Relaxed structures from a DFT study of interstitial O in a stack of amorphous Al2O3 between Pt(111) electrodes

They can include metastable forms and reference structures, such as a clean host or a free molecule. Learned potentials proposed many of the starting structures, and made any amorphous part.

A periodic cell (Al58O88Pt75), relaxed in r2SCAN:
221
Lattice="10.0476 0 0 0.3865 10.0402 0 0.6893 0.0438 27.5804" pbc="T T T"
Pt 5.785 3.14 0.026
Pt 8.538 3.908 0.041
Pt 10.123 9.299 0.021
Pt 7.772 1.173 0.082
Pt 0.407 1.898 0.055
Pt 1.159 4.678 0.106
Pt 6.562 5.877 0.067
Pt 1.974 7.297 0.058
Pt 3.143 2.531 0.19
Pt 4.626 7.904 0.17
Pt 6.543 0.071 2.266
Pt 9.363 0.78 2.294
Pt 7.39 2.757 2.31
Pt 5.423 4.728 2.296
Pt 8.16 5.428 2.256
Pt 0.805 6.092 2.338
Pt 6.207 7.431 2.307
Pt 8.91 8.147 2.281
Pt 4.663 2.078 2.378
Pt 10.106 3.43 2.403
Pt 2.733 4.084 2.447
Pt 3.483 6.748 2.405
Pt 1.561 8.773 2.402
Pt 4.233 9.457 2.413
Pt 1.977 1.41 2.459
Pt 6.991 4.256 4.544
Pt 7.741 6.963 4.495
Pt 8.527 9.66 4.519
Pt 6.217 1.601 4.59
Pt 8.976 2.273 4.587
Pt 9.682 4.973 4.593
Pt 2.314 5.677 4.639
Pt 5.033 6.315 4.573
Pt 10.415 7.664 4.606
Pt 5.829 8.996 4.587
Pt 0.812 0.292 4.68
Pt 3.504 0.951 4.74
Pt 4.287 3.617 4.659
Pt 3.084 8.345 4.697
Pt 1.613 2.964 4.776
Pt 6.564 5.844 6.723
Pt 7.791 1.16 6.802
Pt 8.542 3.801 6.796
Pt 3.851 5.204 6.839
Pt 9.25 6.552 6.795
Pt 7.361 8.568 6.792
Pt 5.821 3.137 6.867
Pt 1.167 4.569 6.917
Pt 1.881 7.239 6.933
Pt 4.666 7.898 6.864
Pt 10.088 9.26 6.873
Pt 5.061 0.501 6.963
Pt 0.5 1.863 7.015
Pt 3.175 2.47 7.114
Pt 2.715 9.873 7.076
Pt 8.091 5.386 8.993
Pt 6.233 7.378 9.03
Pt 8.909 8.182 9.044
Pt 5.409 4.73 9.063
Pt 3.499 6.789 9.112
Pt 6.608 0.09 9.23
Pt 9.235 0.827 9.172
Pt 7.309 2.735 9.155
Pt 9.974 3.46 9.225
Pt 2.682 4.154 9.208
Pt 0.732 6.165 9.191
Pt 1.563 8.916 9.339
Pt 4.268 9.464 9.252
Pt 4.637 2.109 9.44
Pt 1.911 1.557 9.548
O 6.579 7.244 11.063
Al 3.546 5.514 11.257
O 10.269 6.135 11.333
Al 6.462 8.962 11.326
Al 9.276 4.652 11.357
O 1.267 8.885 11.396
O 4.961 2.187 11.538
O 2.081 1.466 11.645
O 7.567 4.639 11.916
O 4.828 9.377 11.889
O 5.13 4.972 11.959
Al 6.401 3.231 12.088
Al 1.301 7.265 12.108
O 2.724 4.252 12.221
O 3.043 7.004 12.155
O 7.705 2.032 12.441
O 10.045 3.488 12.414
Al 6.551 6.138 12.424
Al 1.027 0.243 12.542
Al 3.928 1.014 12.552
O 7.6 9.132 12.658
Al 1.624 3.177 13.132
Al 4.047 8.201 13.124
Al 4.184 4.037 13.266
O 9.897 9.743 13.327
Al 7.125 0.679 13.427
O 5.465 7.139 13.491
Al 8.912 8.129 13.537
O 3.031 9.903 13.473
Al 9.032 2.555 13.588
O 8.027 6.532 13.563
O 5.735 3.358 13.805
O 0.681 7.396 13.776
O 5.448 0.812 13.889
O 0.762 1.687 13.936
O 3.334 2.341 13.878
O 3.882 5.193 14.511
O 8.783 3.857 14.749
O 1.463 4.09 14.746
O 8.133 1.344 14.803
O 3.471 7.785 14.849
Al 2.233 0.895 15.019
Al 7.998 5.419 14.954
Al 9.395 0.054 15.147
Al 5.096 2.157 15.064
Al 1.75 7.929 15.121
Al 4.947 6.621 15.175
O 8.633 8.671 15.225
O 1.43 9.606 15.471
O 6.393 5.456 15.697
Al 2.85 4.592 15.817
O 3.966 0.819 15.967
Al 10.178 4.173 15.978
O 9.269 5.779 16.137
O 5.899 8.06 16.074
O 6.343 2.712 16.442
O 4.049 3.324 16.412
Al 7.517 8.627 16.557
O 1.814 1.653 16.694
Al 7.916 1.97 16.843
O 4.076 5.871 16.762
O 1.445 7.249 16.755
Al 5.013 9.435 16.813
O 9.083 0.515 16.876
Al 5.525 4.412 16.869
O 1.573 4.517 17.106
O 9.466 2.958 17.168
Al 9.88 6.787 17.402
O 6.692 9.959 17.441
Al 3.36 2.006 17.483
Al 10.388 1.437 17.569
Al 3.002 6.952 17.622
O 3.759 8.556 17.724
O 8.592 7.987 17.82
O 4.23 0.7 18.557
O 5.828 4.815 18.612
O 7.625 1.905 18.704
O 10.041 5.814 18.815
Al 1.588 4.512 18.876
Al 6.136 0.922 19.035
O 2.887 2.93 18.965
O 2.626 5.995 19.052
O 10.409 1.155 19.306
Al 3.904 9.163 19.436
Al 8.129 8.39 19.503
Al 9.105 2.493 19.84
Al 5.801 6.238 19.815
O 7.484 6.779 19.865
O 4.597 7.494 19.927
O 2.198 8.606 19.91
Al 6.33 3.727 19.963
O 5.411 2.262 20.144
O 10.569 3.715 20.138
O 8.053 3.975 20.122
Al 8.909 5.525 20.114
O 7.03 9.678 20.206
Al 3.611 2.011 20.374
O 9.414 9.06 20.431
Al 0.931 9.788 20.455
Al 2.806 6.926 20.56
O 3.585 0.207 20.924
O 5.754 5.013 21.141
O 8.682 1.591 21.317
O 2.245 5.495 21.51
O 9.533 6.09 21.576
Al 7.764 0.064 21.662
O 2.664 2.757 21.671
Al 1.254 4.002 21.787
O 1.521 10 22.135
O 3.235 7.58 22.192
Al 3.183 9.322 22.258
O 8.647 8.813 22.833
O 10.051 3.405 22.924
Al 6.151 5.159 22.874
Al 8.891 6.996 22.853
Al 8.572 2.364 22.952
O 7.082 1.119 23.134
Al 2.918 5.981 23.121
O 7.112 6.681 23.179
O 7.42 3.924 23.336
Al 3.11 2.81 23.391
O 4.763 2.66 23.532
O 2.195 4.352 23.691
O 4.627 5.569 23.745
Al 1.089 0.418 23.924
O 3.324 9.735 23.953
O 9.397 1.129 24.064
O 1.835 1.955 24.253
O 9.795 6.62 24.268
Al 5.974 1.808 24.369
Al 9.067 9.576 24.397
Al 0.858 3.454 24.611
O 2.563 6.77 24.718
Al 6.89 7.385 24.823
O 10.775 9.067 24.823
Al 7.772 4.245 25.075
O 5.181 7.848 25.094
Al 0.954 7.339 25.255
Al 4.38 9.474 25.335
O 5.34 0.542 25.417
Al 4.187 6.339 25.368
O 7.928 8.682 25.4
O 9.415 3.872 25.5
O 6.737 2.911 25.572
O 7.108 5.802 25.577
O 1.852 3.318 26.259
Pt 8.094 8.623 27.535
Pt 5.735 0.544 27.563
Pt 4.511 5.289 27.556
Pt 10.055 6.71 27.554
Pt 3.403 9.96 27.565

A periodic cell (Al58O88Pt75), relaxed in r2SCAN:
221
Lattice="10.0476 0 0 0.3865 10.0402 0 0.6893 0.0438 27.5804" pbc="T T T"
Pt 4.992 0.483 0.047
Pt 8.63 3.977 0.018
Pt 7.786 1.243 0.13
Pt 3.064 2.667 0.144
Pt 5.766 3.102 0.05
Pt 1.228 4.62 0.057
Pt 6.611 5.827 0.051
Pt 1.97 7.327 0.137
Pt 0.392 1.999 0.171
Pt 4.745 7.856 0.242
Pt 10.029 9.336 0.167
Pt 2.245 0.099 0.286
Pt 8.192 5.428 2.242
Pt 6.568 0.062 2.294
Pt 7.418 2.772 2.349
Pt 5.444 4.72 2.296
Pt 0.837 6.168 2.319
Pt 6.236 7.405 2.345
Pt 8.902 8.12 2.309
Pt 9.321 0.777 2.449
Pt 4.697 2.076 2.397
Pt 10.132 3.477 2.429
Pt 3.51 6.762 2.427
Pt 1.993 1.458 2.507
Pt 2.753 4.113 2.457
Pt 1.567 8.823 2.499
Pt 4.263 9.463 2.462
Pt 7.751 6.967 4.504
Pt 6.25 1.603 4.642
Pt 8.999 2.312 4.64
Pt 7.016 4.276 4.562
Pt 9.713 5.012 4.581
Pt 2.327 5.692 4.649
Pt 5.037 6.312 4.592
Pt 10.437 7.689 4.635
Pt 5.835 8.994 4.616
Pt 8.533 9.661 4.589
Pt 4.314 3.628 4.659
Pt 3.113 8.362 4.745
Pt 0.843 0.321 4.764
Pt 3.536 0.978 4.768
Pt 1.633 2.989 4.793
Pt 6.575 5.862 6.739
Pt 8.541 3.828 6.823
Pt 9.249 6.563 6.806
Pt 7.373 8.592 6.814
Pt 7.802 1.194 6.857
Pt 5.829 3.16 6.888
Pt 1.162 4.596 6.935
Pt 3.86 5.21 6.851
Pt 4.687 7.905 6.894
Pt 10.093 9.266 6.914
Pt 5.073 0.519 6.995
Pt 0.515 1.888 7.046
Pt 1.888 7.245 6.954
Pt 3.185 2.487 7.124
Pt 2.732 9.886 7.105
Pt 8.087 5.405 9.02
Pt 6.219 7.395 9.045
Pt 5.407 4.748 9.082
Pt 3.492 6.807 9.124
Pt 8.903 8.194 9.073
Pt 9.222 0.842 9.196
Pt 7.293 2.759 9.212
Pt 9.965 3.476 9.228
Pt 2.681 4.166 9.211
Pt 0.73 6.181 9.211
Pt 6.604 0.108 9.261
Pt 4.256 9.487 9.281
Pt 1.554 8.932 9.356
Pt 4.627 2.123 9.454
Pt 1.893 1.575 9.559
O 6.598 7.245 11.072
Al 3.543 5.522 11.254
O 10.26 6.137 11.344
Al 6.464 8.961 11.334
Al 9.267 4.653 11.363
O 1.269 8.892 11.407
O 4.946 2.193 11.549
O 2.055 1.503 11.677
O 7.565 4.633 11.935
O 4.823 9.373 11.888
O 5.127 4.985 11.951
Al 6.411 3.215 12.073
Al 1.299 7.267 12.104
O 2.727 4.249 12.207
O 3.037 7.004 12.161
O 7.709 2.014 12.444
O 10.042 3.472 12.397
Al 6.544 6.136 12.426
Al 1.021 0.245 12.551
Al 3.938 1.006 12.565
O 7.594 9.124 12.671
Al 1.631 3.142 13.084
Al 4.04 8.199 13.125
Al 4.189 4.031 13.244
O 9.886 9.746 13.33
Al 7.125 0.67 13.433
O 5.461 7.143 13.494
Al 8.908 8.122 13.531
O 3.028 9.899 13.472
Al 9.039 2.541 13.577
O 8.02 6.53 13.559
O 5.738 3.353 13.791
O 0.67 7.396 13.768
O 5.446 0.805 13.882
O 0.754 1.679 13.946
O 3.341 2.335 13.877
O 3.887 5.179 14.5
O 8.772 3.845 14.726
O 1.458 4.072 14.715
O 8.123 1.336 14.818
O 3.456 7.769 14.845
Al 7.984 5.404 14.933
Al 2.232 0.888 15.021
Al 5.08 2.155 15.046
Al 9.392 0.045 15.15
Al 1.739 7.925 15.109
Al 4.937 6.618 15.171
O 8.638 8.656 15.221
O 1.427 9.6 15.469
O 6.387 5.455 15.688
Al 2.841 4.569 15.786
O 3.955 0.811 15.946
Al 10.168 4.158 15.939
O 9.263 5.764 16.105
O 5.875 8.06 16.087
O 6.326 2.709 16.419
O 4.034 3.313 16.407
Al 7.503 8.613 16.532
O 1.813 1.642 16.701
O 1.424 7.24 16.738
Al 7.896 1.947 16.806
Al 5.512 4.401 16.845
O 4.067 5.856 16.753
Al 5.01 9.455 16.834
O 9.081 0.501 16.881
O 9.449 2.949 17.138
O 1.564 4.504 17.074
Al 9.857 6.779 17.364
O 6.734 9.976 17.398
Al 3.362 1.992 17.482
Al 10.376 1.442 17.554
Al 2.985 6.939 17.59
O 3.736 8.536 17.711
O 8.567 7.96 17.799
O 4.274 0.634 18.479
O 5.824 4.794 18.589
O 7.584 1.939 18.689
Al 1.521 4.552 18.828
O 10.01 5.785 18.77
Al 6.122 0.908 19.006
O 2.905 2.882 18.981
O 2.578 6.008 19.031
O 10.365 1.155 19.291
Al 3.891 9.15 19.405
Al 8.1 8.378 19.47
Al 9.08 2.481 19.816
Al 5.78 6.203 19.801
Al 6.345 3.683 19.911
O 7.46 6.767 19.85
O 4.571 7.465 19.931
O 2.185 8.618 19.93
O 5.395 2.237 20.138
O 10.581 3.685 20.078
O 8.062 3.974 20.116
Al 8.878 5.538 20.081
O 6.998 9.654 20.176
Al 3.604 2.029 20.417
O 9.385 9.041 20.399
Al 0.887 9.795 20.429
Al 2.792 6.914 20.549
O 3.563 0.221 20.859
O 5.768 4.968 21.114
O 8.596 1.571 21.278
O 2.289 5.448 21.492
O 9.579 6.094 21.512
Al 8.105 10.069 21.644
O 2.648 2.723 21.746
Al 1.268 3.972 21.694
O 1.469 10.072 22.102
O 3.158 7.594 22.187
Al 3.107 9.346 22.157
O 10.011 3.378 22.778
Al 6.174 5.127 22.842
Al 8.943 6.982 22.807
O 8.654 8.793 22.805
Al 8.492 2.333 22.905
O 7.028 1.062 23.137
Al 2.906 5.978 23.112
O 7.178 6.619 23.146
O 7.41 3.866 23.338
Al 3.076 2.807 23.488
O 4.724 2.621 23.619
O 2.148 4.365 23.729
O 4.625 5.515 23.678
O 3.357 9.885 23.794
Al 1.091 0.476 23.919
O 9.374 1.147 24.014
O 9.895 6.617 24.191
Al 5.931 1.726 24.418
Al 10.756 3.51 24.397
Al 9.088 9.568 24.365
O 1.761 2.045 24.453
O 2.621 6.765 24.715
Al 6.97 7.334 24.793
O 10.802 9.095 24.782
O 5.259 7.771 24.961
Al 7.747 4.165 25.096
Al 4.405 9.339 25.1
Al 1.007 7.364 25.227
Al 4.254 6.287 25.314
O 7.966 8.662 25.376
O 5.242 0.481 25.467
O 9.432 3.86 25.451
O 7.127 5.747 25.549
O 6.758 2.809 25.591
O 3.218 8.901 26.317
Pt 4.526 5.304 27.52
Pt 10.094 6.7 27.488
Pt 8.1 8.634 27.538

A periodic cell (Al58O88Pt75), relaxed in r2SCAN:
221
Lattice="10.0476 0 0 0.3865 10.0402 0 0.6893 0.0438 27.5804" pbc="T T T"
Pt 5.14 0.33 0.003
Pt 2.814 9.787 0.026
Pt 7.954 1.083 0.102
Pt 0.567 1.721 0.119
Pt 5.965 2.937 0.094
Pt 1.432 4.433 0.056
Pt 6.768 5.755 0.095
Pt 10.222 9.172 0.051
Pt 4.098 5.004 0.24
Pt 2.037 7.203 0.218
Pt 4.722 7.751 0.192
Pt 3.218 2.331 0.256
Pt 7.527 2.68 2.335
Pt 0.188 3.396 2.259
Pt 8.264 5.358 2.262
Pt 6.28 7.353 2.328
Pt 8.965 8.043 2.274
Pt 7.019 10.029 2.261
Pt 9.407 0.667 2.411
Pt 5.556 4.649 2.362
Pt 0.879 6.041 2.397
Pt 4.333 9.379 2.436
Pt 2.057 1.317 2.501
Pt 4.803 1.995 2.451
Pt 2.842 3.973 2.537
Pt 3.566 6.669 2.458
Pt 1.637 8.721 2.468
Pt 7.805 6.885 4.515
Pt 6.328 1.532 4.646
Pt 9.075 2.252 4.59
Pt 7.069 4.185 4.587
Pt 9.761 4.894 4.572
Pt 5.115 6.243 4.613
Pt 0.424 7.59 4.642
Pt 5.912 8.932 4.605
Pt 8.601 9.596 4.56
Pt 0.896 0.232 4.709
Pt 4.379 3.538 4.738
Pt 2.396 5.619 4.697
Pt 3.169 8.269 4.724
Pt 3.589 0.886 4.756
Pt 1.693 2.918 4.78
Pt 8.636 3.735 6.82
Pt 6.646 5.778 6.76
Pt 9.324 6.474 6.821
Pt 7.447 8.507 6.799
Pt 7.866 1.104 6.85
Pt 5.906 3.072 6.925
Pt 1.244 4.508 6.943
Pt 3.93 5.142 6.883
Pt 4.75 7.839 6.884
Pt 10.156 9.188 6.884
Pt 5.133 0.444 6.977
Pt 0.565 1.806 7.002
Pt 1.953 7.178 6.966
Pt 3.233 2.404 7.148
Pt 2.782 9.813 7.077
Pt 8.169 5.324 9.022
Pt 6.301 7.317 9.046
Pt 5.49 4.681 9.101
Pt 3.571 6.746 9.135
Pt 8.968 8.122 9.062
Pt 6.671 0.038 9.248
Pt 9.31 0.76 9.186
Pt 7.389 2.681 9.207
Pt 10.05 3.392 9.243
Pt 2.762 4.111 9.239
Pt 0.802 6.107 9.218
Pt 1.627 8.864 9.344
Pt 4.335 9.419 9.254
Pt 4.71 2.064 9.46
Pt 1.993 1.515 9.553
O 6.596 7.225 11.083
Al 3.546 5.485 11.276
O 10.29 6.097 11.349
Al 6.466 8.944 11.333
Al 9.272 4.63 11.359
O 1.291 8.863 11.399
O 4.969 2.156 11.559
O 2.098 1.449 11.667
O 7.569 4.621 11.949
O 4.832 9.353 11.902
O 5.132 4.949 11.982
Al 6.391 3.221 12.104
Al 1.31 7.243 12.109
O 2.726 4.227 12.247
O 3.049 6.977 12.173
O 7.693 2.014 12.445
O 10.043 3.458 12.41
Al 6.549 6.123 12.44
Al 1.038 0.221 12.544
Al 3.925 0.988 12.563
O 7.595 9.122 12.673
Al 1.617 3.15 13.138
Al 4.05 8.182 13.134
Al 4.179 4.021 13.291
O 9.902 9.734 13.319
Al 7.102 0.669 13.432
O 5.461 7.119 13.513
Al 8.914 8.12 13.53
O 3.031 9.882 13.486
Al 9.021 2.539 13.582
O 8.016 6.529 13.572
O 5.725 3.333 13.824
O 0.675 7.385 13.77
O 5.43 0.787 13.906
O 3.326 2.316 13.91
O 0.749 1.672 13.954
O 3.873 5.169 14.539
O 8.757 3.849 14.733
O 8.113 1.33 14.807
O 1.444 4.072 14.755
Al 7.96 5.404 14.945
O 3.461 7.762 14.855
Al 2.238 0.886 15.036
Al 9.408 0.059 15.137
Al 5.064 2.13 15.076
Al 1.746 7.927 15.103
Al 4.926 6.615 15.195
O 8.651 8.662 15.218
O 1.435 9.597 15.471
O 6.366 5.448 15.716
Al 2.823 4.572 15.834
O 3.951 0.797 15.991
Al 10.139 4.17 15.954
O 9.237 5.781 16.112
O 5.873 8.061 16.111
O 6.307 2.704 16.438
O 4.006 3.307 16.446
Al 7.5 8.64 16.515
O 1.808 1.652 16.711
O 1.417 7.256 16.738
Al 7.879 1.933 16.811
O 4.03 5.861 16.779
O 9.102 0.527 16.861
Al 5.478 4.391 16.866
Al 5.014 9.448 16.893
O 1.521 4.538 17.107
O 9.419 2.974 17.156
Al 9.83 6.851 17.326
O 6.75 9.999 17.391
Al 3.354 1.966 17.529
Al 10.372 1.478 17.567
Al 2.962 6.957 17.614
O 8.589 8.04 17.785
O 3.763 8.509 17.778
O 4.304 0.576 18.519
O 5.713 4.811 18.614
O 7.579 1.913 18.676
Al 1.337 4.733 18.826
O 9.922 5.881 18.768
Al 6.104 0.931 19.018
O 2.941 2.764 19.043
O 2.523 6.059 19.072
O 10.315 1.207 19.302
Al 8.074 8.448 19.442
Al 3.858 9.183 19.478
O 7.316 6.858 19.694
Al 9.021 2.522 19.764
Al 5.662 6.25 19.803
Al 6.281 3.738 19.938
O 2.122 8.706 19.897
O 10.535 3.7 20.008
O 8.007 4.022 20.013
Al 8.691 5.637 20.003
O 4.457 7.495 20.087
O 5.413 2.25 20.189
O 6.966 9.687 20.194
O 9.353 9.137 20.389
Al 3.621 2.067 20.52
Al 10.923 9.88 20.453
Al 2.654 6.998 20.599
O 3.534 0.255 20.964
O 5.8 5.039 21.122
O 8.506 1.675 21.277
O 9.253 6.243 21.45
O 1.857 5.634 21.496
Al 7.732 0.078 21.592
Al 1.227 3.977 21.596
O 2.715 2.963 21.776
O 1.057 0.203 22.135
O 2.794 7.713 22.244
Al 3.039 9.447 22.295
O 9.993 3.485 22.716
Al 6.212 5.206 22.847
Al 8.867 7.147 22.805
O 8.667 8.917 22.792
Al 8.487 2.442 22.898
Al 1.884 6.358 23.178
O 7.122 1.033 23.286
O 7.407 3.912 23.347
O 7.166 6.72 23.258
Al 3.151 3.174 23.537
O 4.68 2.493 23.582
O 4.724 5.388 23.696
O 2.029 4.604 23.809
O 10.261 6.793 23.848
Al 1.063 0.632 23.992
O 3.229 9.849 23.996
O 9.398 1.375 24.065
Al 8.908 9.829 24.33
Al 5.905 1.716 24.446
O 1.826 2.214 24.397
Al 10.713 3.558 24.355
O 2.503 7.056 24.767
O 10.638 9.286 24.806
Al 6.834 7.357 24.912
Al 4.028 6.229 25.038
Al 7.695 4.178 25.122
O 5.094 7.737 25.115
Al 10.941 7.609 25.337
O 7.993 8.62 25.323
Al 4.309 9.396 25.335
O 5.342 0.382 25.437
O 9.409 3.968 25.42
O 6.724 2.815 25.602
O 7.152 5.768 25.618
O 3.602 4.919 26.164
Pt 9.498 3.859 27.549
Pt 10.176 6.569 27.482
Pt 8.211 8.526 27.505

A periodic cell (Al58O88Pt75), relaxed in r2SCAN:
221
Lattice="10.0476 0 0 0.3865 10.0402 0 0.6893 0.0438 27.5804" pbc="T T T"
Pt 5.1 0.361 -0.002
Pt 8.692 3.778 0.037
Pt 2.785 9.774 -0.003
Pt 7.907 1.06 0.114
Pt 0.521 1.721 0.148
Pt 5.895 2.95 0.088
Pt 6.708 5.764 0.114
Pt 2.048 7.119 0.118
Pt 10.215 9.136 0.05
Pt 3.138 2.357 0.231
Pt 1.267 4.405 0.182
Pt 4.706 7.766 0.202
Pt 3.906 5.035 0.278
Pt 7.47 2.646 2.348
Pt 8.237 5.327 2.277
Pt 6.24 7.327 2.347
Pt 8.932 8.013 2.279
Pt 6.97 10.007 2.28
Pt 9.352 0.616 2.413
Pt 4.753 1.992 2.427
Pt 10.149 3.293 2.422
Pt 5.521 4.631 2.371
Pt 0.844 6.006 2.41
Pt 1.606 8.693 2.428
Pt 4.293 9.372 2.426
Pt 2.017 1.288 2.501
Pt 2.78 3.948 2.538
Pt 3.517 6.655 2.451
Pt 7.765 6.864 4.521
Pt 6.277 1.512 4.647
Pt 9.021 2.197 4.638
Pt 7.027 4.169 4.588
Pt 9.716 4.882 4.615
Pt 5.061 6.228 4.617
Pt 10.44 7.583 4.624
Pt 5.86 8.911 4.611
Pt 8.548 9.558 4.567
Pt 0.858 0.215 4.717
Pt 3.552 0.874 4.747
Pt 4.336 3.526 4.727
Pt 2.349 5.598 4.693
Pt 3.122 8.262 4.702
Pt 1.657 2.892 4.808
Pt 8.575 3.737 6.832
Pt 6.596 5.779 6.763
Pt 9.282 6.481 6.819
Pt 7.398 8.503 6.807
Pt 7.828 1.099 6.852
Pt 5.856 3.068 6.926
Pt 3.885 5.137 6.88
Pt 4.698 7.837 6.883
Pt 10.119 9.184 6.884
Pt 5.09 0.437 6.978
Pt 0.531 1.797 7.038
Pt 1.194 4.504 6.956
Pt 1.911 7.173 6.953
Pt 3.196 2.403 7.145
Pt 2.745 9.803 7.079
Pt 8.123 5.34 9.024
Pt 6.253 7.333 9.047
Pt 5.445 4.693 9.103
Pt 3.523 6.76 9.127
Pt 8.928 8.135 9.065
Pt 6.626 0.051 9.249
Pt 9.257 0.769 9.201
Pt 7.341 2.692 9.213
Pt 2.719 4.122 9.234
Pt 0.761 6.127 9.215
Pt 9.998 3.408 9.25
Pt 4.289 9.437 9.263
Pt 1.586 8.887 9.35
Pt 4.668 2.079 9.459
Pt 1.941 1.534 9.555
O 6.581 7.244 11.079
Al 3.536 5.52 11.27
O 10.271 6.123 11.348
Al 6.45 8.96 11.34
Al 9.259 4.654 11.363
O 1.263 8.887 11.406
O 4.954 2.181 11.553
O 2.081 1.469 11.664
O 7.558 4.642 11.947
O 4.813 9.377 11.896
O 5.121 4.979 11.967
Al 6.391 3.233 12.093
Al 1.292 7.267 12.112
O 2.717 4.25 12.225
O 3.031 7.005 12.171
O 7.693 2.033 12.445
O 10.035 3.48 12.405
Al 6.54 6.143 12.438
Al 1.02 0.246 12.55
Al 3.912 1.013 12.557
O 7.587 9.14 12.67
Al 1.613 3.174 13.127
Al 4.033 8.208 13.131
Al 4.174 4.04 13.269
O 9.885 9.76 13.33
Al 7.106 0.687 13.433
O 5.453 7.152 13.499
Al 8.902 8.143 13.537
O 3.017 9.905 13.485
Al 9.02 2.56 13.585
O 8.015 6.55 13.566
O 5.721 3.357 13.808
O 0.662 7.411 13.774
O 5.43 0.811 13.893
O 3.321 2.345 13.89
O 0.749 1.697 13.95
O 3.873 5.197 14.512
O 8.766 3.871 14.736
O 1.445 4.101 14.739
O 8.113 1.357 14.81
Al 7.979 5.431 14.945
O 3.451 7.788 14.852
Al 2.226 0.909 15.031
Al 5.066 2.158 15.06
Al 1.732 7.951 15.108
Al 9.384 0.072 15.15
Al 4.931 6.639 15.179
O 8.629 8.684 15.226
O 1.417 9.624 15.478
O 6.375 5.474 15.685
Al 2.83 4.604 15.81
O 3.947 0.834 15.964
Al 10.154 4.188 15.962
O 9.245 5.793 16.131
O 5.877 8.084 16.094
O 6.313 2.728 16.424
O 4.019 3.34 16.423
Al 7.502 8.648 16.545
O 1.804 1.669 16.712
O 1.418 7.268 16.734
Al 7.883 1.978 16.822
Al 5.5 4.422 16.843
O 4.055 5.889 16.755
Al 5.007 9.477 16.843
O 9.068 0.537 16.88
O 1.547 4.536 17.095
O 9.434 2.98 17.154
Al 9.854 6.822 17.377
O 6.716 10.002 17.417
Al 3.345 2.028 17.508
Al 10.365 1.471 17.564
Al 2.982 6.989 17.584
O 3.741 8.576 17.725
O 8.583 8.019 17.811
O 4.256 0.679 18.512
O 5.803 4.837 18.577
O 7.567 1.974 18.694
Al 1.509 4.61 18.848
O 10.005 5.849 18.799
Al 6.103 0.952 19.024
O 2.896 2.925 19.003
O 2.576 6.064 19.022
O 10.352 1.205 19.3
Al 3.869 9.214 19.431
Al 8.101 8.439 19.483
Al 9.073 2.534 19.811
Al 5.745 6.259 19.783
O 7.423 6.832 19.817
Al 6.335 3.735 19.9
O 2.146 8.7 19.882
O 4.538 7.525 19.956
O 10.567 3.726 20.081
O 8.052 4.025 20.088
Al 8.833 5.605 20.081
O 5.388 2.289 20.15
O 6.991 9.707 20.191
Al 3.597 2.091 20.45
O 9.377 9.105 20.432
Al 2.733 7.012 20.522
Al 10.931 9.866 20.463
O 3.546 0.278 20.915
O 5.779 5.023 21.085
O 8.602 1.632 21.28
O 2.173 5.553 21.453
O 9.466 6.166 21.536
Al 7.716 0.09 21.65
Al 1.238 4.03 21.692
O 2.649 2.827 21.766
O 1.093 0.125 22.144
O 3.047 7.705 22.16
Al 3.113 9.442 22.262
O 9.972 3.453 22.777
Al 6.13 5.215 22.815
O 8.621 8.863 22.835
Al 8.466 2.4 22.905
Al 8.881 7.049 22.855
O 7.02 1.147 23.112
Al 2.788 6.105 23.051
O 7.118 6.696 23.22
O 7.364 3.946 23.353
Al 3.07 2.95 23.515
O 4.536 5.704 23.46
O 4.705 2.671 23.62
O 2.094 4.481 23.714
Al 1.059 0.56 23.973
O 9.345 1.216 24.038
O 3.296 9.877 23.959
O 9.869 6.658 24.209
Al 5.938 1.801 24.404
O 1.747 2.149 24.447
Al 10.72 3.599 24.387
Al 9.048 9.636 24.393
O 2.564 6.899 24.683
O 10.759 9.157 24.811
Al 6.914 7.378 24.879
Al 7.719 4.223 25.111
Al 4.184 6.335 25.145
O 5.188 7.832 25.092
Al 0.955 7.421 25.259
Al 4.369 9.467 25.322
O 5.363 0.486 25.419
O 7.974 8.67 25.411
O 9.411 3.897 25.473
O 6.787 2.83 25.607
O 7.157 5.801 25.629
O 4.433 4.837 25.935
Pt 10.179 6.532 27.528
Pt 8.2 8.514 27.55
